Relaxed structures from a DFT study of interstitial H near the interface of monoclinic ZrO2(001) on amorphous SiO2

They can include metastable forms and reference structures, such as a clean host or a free molecule. Learned potentials proposed many of the starting structures, and made any amorphous part.

A periodic cell (HO356Si78Zr100, charge -1), relaxed in HSE06:
535
Lattice="11.6852 11.6515 0 -11.4247 11.6515 0 0 0 26.6745" pbc="T T T"
O -0.896 1.837 0.137
O 0.594 4.122 0.085
O 2.919 8.712 0.096
O -3.511 8.887 0.119
O 8.038 8.961 0.142
O -8.032 11.433 0.115
O 3.494 11.432 0.119
O 0.678 15.781 0.096
O 3.023 20.372 0.104
O 1.238 6.803 0.225
O -0.807 13.498 0.151
O 1.329 18.471 0.252
O -5.18 15.852 0.363
O 6.389 15.856 0.36
O -1.791 5.345 0.544
O 0.622 9.376 0.531
O -8.564 13.964 0.531
O -1.694 17.018 0.547
O 0.737 21.051 0.533
O 2.944 13.964 0.551
Zr -5.77 11.5 0.656
Zr 5.76 11.52 0.731
O -3.874 11.901 0.659
O 7.654 11.95 0.687
O -6.09 7.107 0.82
O 5.52 7.114 0.764
Zr 3.606 6.816 0.907
Zr -1.453 9.077 0.999
Zr 3.672 18.495 1.015
Zr -1.325 20.746 1.008
Zr 0.854 2.253 1.259
Zr -3.689 4.527 1.283
Zr 0.948 13.91 1.275
Zr -3.575 16.175 1.28
Zr -2.209 12.448 1.44
Zr 9.354 12.457 1.435
Zr -6.635 14.864 1.385
Zr 4.932 14.895 1.434
Zr 0.168 5.637 1.61
Zr -9.101 10.198 1.567
Zr 2.45 10.18 1.575
Zr 0.268 17.297 1.616
Zr -4.681 8.063 1.69
Zr 6.895 8.065 1.691
O 3.69 4.952 1.785
O -10.187 11.98 1.817
O 1.356 11.977 1.822
O 3.817 16.594 1.81
O -5.626 9.823 1.919
O 5.94 9.82 1.931
O -3.026 14.362 1.853
O 8.543 14.371 1.855
O -0.801 7.418 2.043
O -0.678 19.078 2.061
O -1.339 10.79 2.437
O 10.214 10.801 2.442
O -5.903 13.135 2.392
O 5.651 13.143 2.408
O -3.744 6.229 2.485
O -3.612 17.882 2.493
O 0.929 3.82 2.573
O -8.237 8.46 2.599
O 3.319 8.452 2.595
O 1.051 15.479 2.585
O -2.842 8.735 2.747
O -0.608 1.764 2.776
O 8.714 8.741 2.759
O -7.652 11.055 2.83
O 3.921 11.062 2.808
O -0.488 13.414 2.791
O 1.874 17.982 2.84
O 1.717 6.317 2.862
O -5.039 15.704 2.878
O 6.512 15.702 2.874
O -1.134 5.166 3.249
O -7.864 14.53 3.239
O 1.273 9.827 3.297
O -3.213 12.221 3.322
O 8.345 12.228 3.327
O 3.699 14.535 3.27
O -1.008 16.82 3.263
O 1.398 21.482 3.294
O 5.937 7.647 3.512
O -5.611 7.655 3.526
Zr 2.671 4.663 3.729
Zr -1.96 7.037 3.743
Zr -11.19 11.665 3.696
Zr 0.367 11.659 3.699
Zr -4.209 13.973 3.731
Zr 7.353 13.973 3.741
Zr 2.79 16.315 3.745
Zr -6.66 9.443 3.782
Zr 4.891 9.43 3.777
Zr -1.838 18.691 3.754
Zr -7.41 12.733 4.043
Zr -2.802 10.399 4.122
Zr 8.75 10.405 4.126
Zr 4.143 12.727 4.058
Zr -0.592 3.396 4.181
Zr -5.174 5.755 4.2
Zr 1.804 8.01 4.151
Zr -0.471 15.046 4.195
Zr -5.043 17.4 4.198
Zr 1.925 19.673 4.156
O 4.38 5.421 4.527
O -4.822 10.111 4.504
O 6.73 10.107 4.508
O -9.458 12.45 4.451
O 2.098 12.443 4.457
O 4.509 17.08 4.524
O -2.605 3.066 4.553
O -0.219 7.616 4.609
O -2.48 14.712 4.557
O -0.087 19.263 4.617
O 1.315 3.682 5.134
O -3.275 5.993 5.146
O -0.926 10.658 5.079
O 10.628 10.661 5.079
O -5.523 12.993 5.065
O 6.033 12.993 5.07
O 1.442 15.328 5.146
O -7.888 8.332 5.19
O 3.671 8.329 5.192
O -3.147 17.642 5.155
O -0.29 1.484 5.383
O -2.497 8.45 5.418
O -7.11 10.808 5.393
O 4.44 10.806 5.387
O -0.159 13.132 5.392
O -4.742 15.458 5.441
O 6.815 15.457 5.436
O -2.368 20.1 5.424
O 2.114 6.126 5.459
O 2.239 17.773 5.455
O 1.381 9.06 5.946
O -7.799 13.741 5.927
O 3.756 13.729 5.943
O 1.509 20.713 5.949
O -0.968 4.44 5.988
O -3.199 11.412 5.958
O 8.353 11.412 5.962
O -0.841 16.088 5.998
O -5.544 6.663 6.088
O 6.01 6.666 6.085
Zr 1.617 1.753 6.327
Zr 6.346 11.047 6.34
Zr -5.205 11.051 6.339
Zr 1.745 13.4 6.338
Zr -2.993 4.092 6.392
Zr 3.972 6.408 6.425
Zr -0.598 8.686 6.392
Zr -2.869 15.74 6.398
Zr 4.101 18.061 6.423
Zr -0.47 20.335 6.395
Zr -1.441 12.075 6.745
Zr 10.116 12.078 6.74
Zr -6.066 14.429 6.747
Zr 0.785 5.11 6.818
Zr -3.786 7.413 6.823
Zr -8.415 9.739 6.778
Zr 3.136 9.736 6.778
Zr 5.492 14.429 6.75
Zr 0.913 16.759 6.826
Zr -3.66 19.059 6.827
O -9.381 11.545 7.083
O 2.172 11.542 7.09
O 4.424 4.581 7.199
O -4.759 9.205 7.154
O 6.793 9.202 7.156
O -2.363 13.914 7.193
O 9.192 13.917 7.186
O 4.549 16.231 7.193
O -0.13 6.917 7.287
O -0.001 18.565 7.29
O 1.654 3.397 7.748
O -0.597 10.374 7.681
O -5.181 12.723 7.694
O 6.374 12.722 7.694
O -0.468 22.026 7.676
O -2.924 5.718 7.802
O -7.527 8.036 7.803
O 4.026 8.036 7.806
O 1.785 15.046 7.758
O -2.796 17.366 7.812
O 0.119 1.294 7.998
O -6.711 10.601 7.979
O 4.843 10.601 7.979
O 0.25 12.943 8.008
O -4.33 15.302 8.047
O 7.227 15.305 8.04
O 2.485 5.959 8.091
O -2.106 8.255 8.093
O 2.614 17.612 8.086
O -1.977 19.905 8.093
O 2.015 9.378 8.543
O 2.147 21.031 8.542
O -2.546 11.735 8.557
O 9.012 11.739 8.555
O -7.128 14.104 8.572
O 4.436 14.109 8.58
O -0.322 4.747 8.659
O -4.842 7.095 8.727
O 6.706 7.09 8.731
O -0.194 16.395 8.668
Zr -10.454 11.209 8.925
Zr 1.103 11.206 8.934
Zr 3.349 4.246 9.026
Zr -5.833 8.884 8.992
Zr 5.718 8.882 8.993
Zr -3.446 13.544 8.956
Zr 8.11 13.546 8.951
Zr 3.48 15.899 9.026
Zr -1.238 6.57 9.129
Zr -1.111 18.219 9.13
Zr -6.691 12.263 9.319
Zr 4.864 12.263 9.321
Zr 0.153 2.929 9.413
Zr -2.107 9.927 9.396
Zr 9.447 9.929 9.389
Zr 0.284 14.576 9.423
Zr -4.396 5.257 9.468
Zr 2.506 7.626 9.493
Zr -4.274 16.905 9.48
Zr 2.637 19.278 9.491
O -8.697 11.903 9.706
O 2.858 11.905 9.714
O -4.096 9.603 9.791
O 7.457 9.603 9.785
O -1.841 2.444 9.935
O -1.711 14.089 9.942
O -6.287 16.573 9.932
O 5.276 16.587 9.918
O 0.534 7.163 9.976
O 0.664 18.812 9.972
O -0.231 10.225 10.244
O -0.101 21.879 10.233
O 2.014 3.213 10.344
O -4.803 12.51 10.298
O 6.754 12.51 10.294
O -2.541 5.406 10.424
O -7.118 7.811 10.43
O 4.434 7.807 10.434
O 2.148 14.862 10.354
O -2.418 17.066 10.445
O 0.472 0.992 10.605
O -6.363 10.306 10.566
O 5.192 10.304 10.567
O 0.605 12.642 10.617
O -4.027 14.964 10.584
O 7.529 14.968 10.576
O 2.859 5.638 10.69
O 2.994 17.286 10.682
O -1.778 7.955 10.809
O -1.644 19.604 10.802
O 2.115 8.922 11.148
O -7.083 13.293 11.104
O 4.476 13.29 11.107
O 2.245 20.564 11.15
O -2.523 11.05 11.191
O 9.029 11.045 11.184
O -0.228 3.914 11.298
O -0.098 15.557 11.305
Zr -2.277 3.664 11.637
O -4.804 6.197 11.598
Zr -9.094 12.86 11.575
Zr 2.465 12.869 11.586
Zr -2.15 15.302 11.648
O -4.685 17.835 11.592
Zr 4.737 5.968 11.693
Zr 7.117 10.54 11.666
Zr -4.44 10.55 11.665
Zr 4.878 17.621 11.68
Zr 0.1 8.322 11.771
Zr -5.263 13.876 11.838
Zr 6.298 13.875 11.83
Zr 0.234 19.961 11.771
Zr -7.689 9.54 11.936
Zr 3.864 9.546 11.936
Zr -0.729 11.634 11.9
Zr 10.825 11.629 11.885
Zr 1.558 4.631 12.078
Zr 1.686 16.284 12.081
O 7.588 8.835 12.436
O -8.517 11.227 12.371
O 3.038 11.233 12.38
Zr -3.101 7.115 12.507
O -3.963 8.853 12.454
O 5.165 15.537 12.544
Zr -2.96 18.744 12.467
O 1.457 6.949 12.628
O -6.408 15.52 12.573
O 1.596 18.575 12.61
O -0.358 21.562 12.733
O -0.473 9.922 12.751
O 2.55 2.908 12.888
O -4.195 12.345 12.937
O 7.372 12.347 12.929
O -1.75 13.295 12.904
O 9.817 13.302 12.883
O 2.697 14.573 12.906
O -7.551 7.779 13.047
O -2.143 4.996 13.14
O 4.002 7.79 13.05
O -6.068 10.604 13.137
O 5.484 10.622 13.139
O -3.765 14.744 13.093
O 7.8 14.748 13.084
O -2.003 16.625 13.141
O -10.751 12.26 13.22
O 0.811 12.288 13.231
O 3.289 5.464 13.33
O -1.008 7.13 13.277
O 3.432 17.101 13.319
O -0.867 18.76 13.266
Si 2.716 6.957 13.639
O -6.647 13.239 13.647
O 4.925 13.276 13.645
Si -7.422 14.741 13.599
Si 4.156 14.786 13.594
Si 2.852 18.59 13.626
O 0.455 4.835 13.679
Si -3.157 13.373 13.719
Si 8.415 13.376 13.701
O 0.593 16.479 13.691
Si -0.9 5.626 13.99
Si -0.77 17.261 14
O 1.587 9.908 14.337
Si -6.386 11.697 14.288
Si 5.175 11.731 14.276
O 1.701 21.515 14.307
O -3.291 18.637 14.442
O -3.444 7.022 14.492
Si -10.748 11.328 14.53
Si 0.823 11.371 14.551
O 2.299 7.493 15.114
O -7.642 11.142 15.093
O 10.858 11.06 15.122
O 3.922 11.213 15.109
O -7.574 15.151 15.106
O 4.074 15.229 15.101
O 2.42 19.105 15.101
O -0.674 11.101 15.151
O -3.265 13.354 15.342
O 8.325 13.363 15.326
O 6.272 11.924 15.429
O -5.303 11.893 15.455
O -1.075 5.392 15.583
Si 1.65 8.894 15.615
O 9.068 9.135 15.623
O -2.427 9.162 15.605
O -0.964 17.01 15.591
Si 1.748 20.501 15.588
O -9.935 11.989 15.782
O 1.631 12.042 15.803
Si -3.202 7.757 15.899
Si -3.106 19.354 15.864
O 0.13 8.777 16.134
Si -1.087 9.867 16.127
O 0.218 20.375 16.07
Si -0.987 21.476 16.096
Si -8.643 11.179 16.345
Si -4.572 13.044 16.313
Si 7.016 13.059 16.287
Si 2.927 11.237 16.362
O 6.874 7.922 16.524
O -5.491 14.382 16.501
O 6.126 14.412 16.515
O -4.6 8.069 16.622
Si -6.897 15.212 16.561
Si 4.739 15.275 16.559
O -9.05 9.637 16.699
O 2.548 9.689 16.717
O 4.656 5.14 16.843
O 4.907 16.846 16.885
O -2.28 18.564 17.038
Si -1.163 5.867 17.123
O -2.358 6.954 17.056
Si -1.077 17.492 17.134
O 3.636 14.647 17.546
O 0.26 6.498 17.571
O -1.31 10.42 17.609
O 10.269 10.386 17.582
O -8.017 11.932 17.607
O 3.53 12.006 17.632
O -7.976 14.568 17.56
O 0.328 18.171 17.558
O 4.65 7.704 17.726
O -6.859 7.774 17.73
O 7.316 12.414 17.735
O -4.254 12.442 17.772
Si 6.14 8.352 17.883
Si -5.385 8.441 17.966
O 6.299 9.956 17.961
Si 4.383 17.888 18.02
Si 4.267 6.153 18.051
O -5.269 10.03 18.178
O 2.8 17.813 18.228
O -1.442 4.715 18.267
O -1.323 16.372 18.315
O 2.704 6.071 18.41
Si -8.407 13.282 18.43
Si 3.184 13.382 18.427
O 1.428 1.59 18.704
Si 7.013 11.169 18.759
O 1.614 13.404 18.766
Si 1.325 18.051 18.818
Si 1.208 6.408 18.878
Si -4.532 11.286 18.909
Si 10.049 10.665 19.145
Si -1.467 10.749 19.171
O 5.198 5.631 19.253
O -4.834 7.752 19.339
O 6.731 7.752 19.271
O 8.45 10.788 19.411
O 5.139 17.393 19.356
O -3.054 10.892 19.488
O 10.838 12.02 19.514
O -0.628 12.088 19.476
Si -0.767 4.389 19.738
O 1.177 7.808 19.665
O 4.097 13.431 19.742
O 0.836 16.82 19.736
O 1.269 19.394 19.69
O 0.608 5.241 19.825
O -7.56 13.345 19.767
Si -0.618 16.091 19.792
Si 0.318 1.424 19.876
O 5.942 11.528 19.911
Si 0.485 13.164 19.914
O -0.436 2.84 19.996
O -0.782 9.561 20.045
O -0.758 21.097 20.017
Si 6.291 6.441 20.128
O -5.526 11.739 20.088
O -0.327 14.534 20.095
Si -5.368 6.475 20.167
O -4.149 5.457 20.391
O -3.839 17.21 20.432
O -9.928 10.144 20.479
O 1.788 10.202 20.502
Si 0.661 9.025 20.563
Si 0.682 20.59 20.57
Si 4.928 12.47 20.73
Si -6.755 12.484 20.883
O -1.732 4.814 20.969
O -1.461 16.655 21.044
O -10.333 12.593 21.232
O 1.284 12.643 21.248
O 5.522 6.804 21.51
O -7.883 11.441 21.48
H -4.034 13.662 21.529
Si -3.191 4.993 21.603
O -6.026 6.856 21.605
Si -9.475 11.241 21.59
Si 2.18 11.325 21.618
O 3.781 11.652 21.569
O 5.924 13.398 21.589
Si -2.928 16.832 21.736
O -6.241 13.415 22.03
O -5.876 15.831 21.999
O 0.53 8.574 22.119
O 5.394 15.894 22.11
O 0.551 20.157 22.133
O 7.898 15.232 22.2
Si -4.902 14.508 22.386
Si 6.39 14.665 22.45
Si 5.229 5.624 22.597
O -3.477 15.589 22.561
O -3.194 6.178 22.733
Si 5.232 17.396 22.7
O -2.957 18.161 22.733
O -9.934 10.636 23.047
O 3.713 5.679 23.137
O 1.732 10.691 23.065
O 3.742 17.527 23.246
Si 0.768 9.42 23.476
Si 0.806 21.019 23.479
O -5.289 17.625 23.895
O -5.461 5.892 23.969
Si -4.046 6.638 24.05
O -0.652 9.912 24.044
O -5.109 14.139 24.033
O 6.216 14.138 23.981
Si -3.908 18.411 24.027
O -0.607 21.514 24.069
O -4.292 8.21 24.311
O 7.204 8.315 24.355
O 10.434 12.344 24.431
O -1.174 12.354 24.442
O -0.176 3.009 24.514
O 1.813 4.654 24.452
O -0.072 14.661 24.525
O 1.875 16.346 24.467
Si 3.353 5.107 24.602
O -3.146 10.475 24.574
O 8.365 10.583 24.613
O 1.363 8.494 24.662
O -7.759 13.066 24.663
O 3.699 13.11 24.691
Si 3.382 16.847 24.678
O 1.441 20.12 24.669
O -0.661 5.538 24.849
Si -1.627 10.86 24.89
Si 9.909 10.88 24.905
Si -6.434 14.049 24.91
O -0.585 17.203 24.857
Si 4.976 14.104 24.997
O -7.149 15.498 25.036
O 4.323 15.571 25.043
Si 0.419 4.38 25.146
Si 0.483 16.042 25.159
Si -0.29 1.624 25.292
O -3.253 6.058 25.341
Si -0.214 13.281 25.304
O -3.163 17.807 25.35
Si -4.149 9.461 25.351
Si 7.374 9.546 25.386
O -10.203 12.76 25.739
Si -1.722 6.243 25.841
O 3.535 6.186 25.754
O -5.482 10.249 25.782
O 6.04 10.327 25.824
O 1.29 12.741 25.758
Si -1.637 17.927 25.846
O 3.599 17.88 25.844
Si -8.557 12.772 26.037
O -1.289 7.757 26.096
Si 2.922 12.762 26.075
O -1.167 19.428 26.123
Si 1.415 8.29 26.262
Si 1.517 19.949 26.271
O -6.1 13.475 26.439
O -1.477 10.837 26.509
O 10.066 10.87 26.524
O 5.405 13.523 26.464
